Relaxed structures from a DFT study of the reaction N2H4* → 2 NH2* on Mo(110) precovered with 1.7 PhEt per nm²

They can include metastable forms and reference structures, such as a clean host or a free molecule. Learned potentials proposed many of the starting structures, and made any amorphous part.

A slab (C24H30Mo100), relaxed in rev-vdW-DF2 with the first 50 atoms held:
154
Lattice="13.6343 0 0 -4.5448 12.8545 0 0 0 25" pbc="T T F"
Mo 0 0 6
Mo 2.727 0 6
Mo 5.454 0 6
Mo 8.181 0 6
Mo 10.907 0 6
Mo -0.909 2.571 6
Mo 1.818 2.571 6
Mo 4.545 2.571 6
Mo 7.272 2.571 6
Mo 9.998 2.571 6
Mo -1.818 5.142 6
Mo 0.909 5.142 6
Mo 3.636 5.142 6
Mo 6.363 5.142 6
Mo 9.089 5.142 6
Mo -2.727 7.713 6
Mo 0 7.713 6
Mo 2.727 7.713 6
Mo 5.454 7.713 6
Mo 8.181 7.713 6
Mo -3.636 10.284 6
Mo -0.909 10.284 6
Mo 1.818 10.284 6
Mo 4.545 10.284 6
Mo 7.272 10.284 6
Mo 0.909 1.286 8.226
Mo 3.636 1.286 8.226
Mo 6.363 1.286 8.226
Mo 9.089 1.286 8.226
Mo 11.816 1.286 8.226
Mo 0 3.856 8.226
Mo 2.727 3.856 8.226
Mo 5.454 3.856 8.226
Mo 8.181 3.856 8.226
Mo 10.907 3.856 8.226
Mo -0.909 6.427 8.226
Mo 1.818 6.427 8.226
Mo 4.545 6.427 8.226
Mo 7.272 6.427 8.226
Mo 9.999 6.427 8.226
Mo -1.818 8.998 8.226
Mo 0.909 8.998 8.226
Mo 3.636 8.998 8.226
Mo 6.363 8.998 8.226
Mo 9.089 8.998 8.226
Mo -2.727 11.569 8.226
Mo 0 11.569 8.226
Mo 2.727 11.569 8.226
Mo 5.454 11.569 8.226
Mo 8.181 11.569 8.226
Mo 10.922 0 10.441
Mo 9.095 5.137 10.435
Mo -2.71 7.716 10.446
Mo 2.732 7.705 10.434
Mo 4.553 10.28 10.439
Mo 9.997 10.268 10.447
Mo -1.81 12.85 10.443
Mo 5.447 0.018 10.452
Mo 1.826 2.56 10.463
Mo 4.557 2.578 10.451
Mo 7.275 2.551 10.45
Mo 9.982 2.567 10.458
Mo 12.704 2.582 10.459
Mo 0.915 5.135 10.452
Mo 3.644 5.14 10.46
Mo 6.373 5.129 10.462
Mo -1.824 5.156 10.457
Mo 0.01 7.706 10.466
Mo 5.436 7.72 10.452
Mo 8.175 7.717 10.475
Mo -0.923 10.283 10.454
Mo 1.814 10.287 10.473
Mo 7.268 10.299 10.458
Mo -4.53 12.84 10.472
Mo 3.657 12.846 10.471
Mo 0.873 1.326 12.603
Mo 6.379 1.282 12.58
Mo 9.12 1.275 12.588
Mo 11.834 1.266 12.576
Mo 0.044 3.847 12.599
Mo 2.727 3.866 12.589
Mo 5.444 3.851 12.582
Mo -0.883 6.399 12.592
Mo 1.825 6.42 12.592
Mo 4.557 6.408 12.588
Mo 7.247 6.43 12.584
Mo -1.802 8.989 12.585
Mo 0.919 8.956 12.569
Mo 9.116 9.003 12.562
Mo 2.704 11.582 12.576
Mo 8.197 11.556 12.589
Mo 3.64 1.264 12.688
Mo 10.938 3.839 12.743
Mo 8.202 3.856 12.684
Mo 10.019 6.415 12.677
Mo 3.654 8.982 12.688
Mo 6.403 8.981 12.749
Mo 0.037 11.533 12.743
Mo 5.451 11.546 12.709
Mo -2.712 11.578 12.694
C 2.067 0.485 14.584
C 8.434 5.642 14.623
C 3.826 10.708 14.591
H 1.188 1.125 14.847
C 9.47 3.402 14.822
C 10.897 5.434 14.821
C 6.271 10.505 14.832
C -1.493 11.088 14.818
H 2.939 11.334 14.846
C 4.508 0.26 14.891
C 3.358 1.107 14.878
C 10.818 3.973 14.917
C 8.281 4.211 14.864
H 7.545 6.257 14.883
C 9.729 6.271 14.861
C 4.832 8.467 14.885
C 6.159 9.056 14.933
C 3.66 9.284 14.879
C 5.111 11.371 14.872
C -0.16 11.67 14.93
C -2.687 11.906 14.862
H 5.463 0.688 15.223
H 9.378 2.369 15.173
H -1.789 5.879 15.158
H 4.734 7.425 15.212
H -1.592 10.05 15.168
H 7.207 10.932 15.205
H 3.402 2.102 15.324
H 9.786 7.258 15.326
H 2.731 8.906 15.31
H 7.381 3.83 15.35
H 6.957 8.508 15.442
H 0.62 11.088 15.427
H 8.9 12.068 15.437
H 8.839 0.38 15.529
H 11.878 2.187 15.485
H -0.786 3.656 15.546
H 9.581 10.435 15.626
H 10.606 0.267 15.672
C 11.842 3.255 15.775
C -3.834 11.51 15.763
C 5.123 12.556 15.812
C -3.555 11.813 17.241
C 11.549 3.382 17.276
C 4.973 12.143 17.282
H 1.187 0.031 17.392
H 4.034 11.592 17.444
H 10.565 2.954 17.523
H 11.544 4.437 17.588
H -2.675 11.256 17.598
H 5.803 11.489 17.591
H 9.515 0.169 17.942
H 12.309 2.853 17.872
H 9.22 11.533 17.87
